Relaxed crystal structures

Rb2PdI4 (P4/mmm), relaxed in r2SCAN+rVV10:
{"group": "P4/mmm", "cell": {"a": 8.069, "c": 4.726}, "sites": [["Pd", "1a", 0, 0, 0], ["Rb", "2e", 0, 0.5, 0.5], ["I", "4j", 0.2315, 0.2315, 0]]}

Rb9I7 (Immm), relaxed in r2SCAN+rVV10:
{"group": "Immm", "cell": {"a": 15.137, "b": 15.784, "c": 7.332}, "sites": [["Rb", "4g", 0, 0.1684, 0], ["Rb", "2d", 0.5, 0, 0.5], ["Rb", "8n", 0.3274, 0.162, 0], ["Rb", "4f", 0.3468, 0.5, 0], ["I", "2b", 0, 0.5, 0.5], ["I", "8n", 0.1716, 0.3381, 0], ["I", "4h", 0, 0.1807, 0.5]]}

Rb4I3 (I4/mmm), relaxed in r2SCAN+rVV10:
{"group": "I4/mmm", "cell": {"a": 8.783, "c": 17.441}, "sites": [["Rb", "8h", 0.2514, 0.2514, 0], ["Rb", "8f", 0.25, 0.25, 0.25], ["I", "4e", 0, 0, 0.3698], ["I", "8g", 0, 0.5, 0.1261]]}

Rb2PdI5 (P4/mmm), relaxed in r2SCAN+rVV10:
{"group": "P4/mmm", "cell": {"a": 7.791, "c": 5.556}, "sites": [["Rb", "2e", 0, 0.5, 0.5], ["Pd", "1a", 0, 0, 0], ["I", "1b", 0, 0, 0.5], ["I", "4j", 0.2457, 0.2457, 0]]}

Rb2PdI5 (P4/mmm), relaxed in r2SCAN+rVV10:
{"group": "P4/mmm", "cell": {"a": 7.969, "c": 10.435}, "sites": [["Rb", "4i", 0, 0.5, 0.2585], ["Pd", "1a", 0, 0, 0], ["Pd", "1d", 0.5, 0.5, 0.5], ["I", "2g", 0, 0, 0.2559], ["I", "4j", 0.2421, 0.2421, 0], ["I", "4k", 0.268, 0.268, 0.5]]}

Rb2PtI5 (P4/mmm), relaxed in r2SCAN+rVV10:
{"group": "P4/mmm", "cell": {"a": 8.017, "c": 10.422}, "sites": [["Rb", "4i", 0, 0.5, 0.2615], ["Pt", "1a", 0, 0, 0], ["Pt", "1d", 0.5, 0.5, 0.5], ["I", "2g", 0, 0, 0.2564], ["I", "4j", 0.2383, 0.2383, 0], ["I", "4k", 0.2698, 0.2698, 0.5]]}

Rb2PdI5 (C2/m), relaxed in r2SCAN+rVV10:
{"group": "C2/m", "cell": {"a": 13.176, "b": 7.995, "c": 12.927, "beta": 104.63}, "sites": [["Pd", "2a", 0, 0, 0], ["Pd", "2d", 0.5, 0, 0.5], ["Rb", "4i", 0.3647, 0, 0.1282], ["Rb", "4i", 0.109, 0, 0.3719], ["I", "8j", 0.1123, 0.2416, 0.1251], ["I", "4i", 0.1361, 0, 0.8766], ["I", "8j", 0.3741, 0.231, 0.3922]]}

Rb2PdI5 (Cmmm), relaxed in r2SCAN+rVV10:
{"group": "Cmmm", "cell": {"a": 10.142, "b": 11.743, "c": 5.583}, "sites": [["Rb", "4e", 0.25, 0.25, 0], ["Pd", "2c", 0.5, 0, 0.5], ["I", "2b", 0.5, 0, 0], ["I", "4h", 0.2321, 0, 0.5], ["I", "4j", 0, 0.2702, 0.5]]}

Rb2PdI5 (C2/m), relaxed in r2SCAN+rVV10:
{"group": "C2/m", "cell": {"a": 13.331, "b": 7.809, "c": 13.178, "beta": 73.92}, "sites": [["Pd", "2a", 0, 0, 0], ["Pd", "2c", 0, 0, 0.5], ["Rb", "4i", 0.6429, 0, 0.1108], ["Rb", "4i", 0.3729, 0, 0.3826], ["I", "4i", 0.132, 0, 0.1206], ["I", "8j", 0.8858, 0.2434, 0.128], ["I", "8j", 0.1247, 0.2383, 0.3909]]}
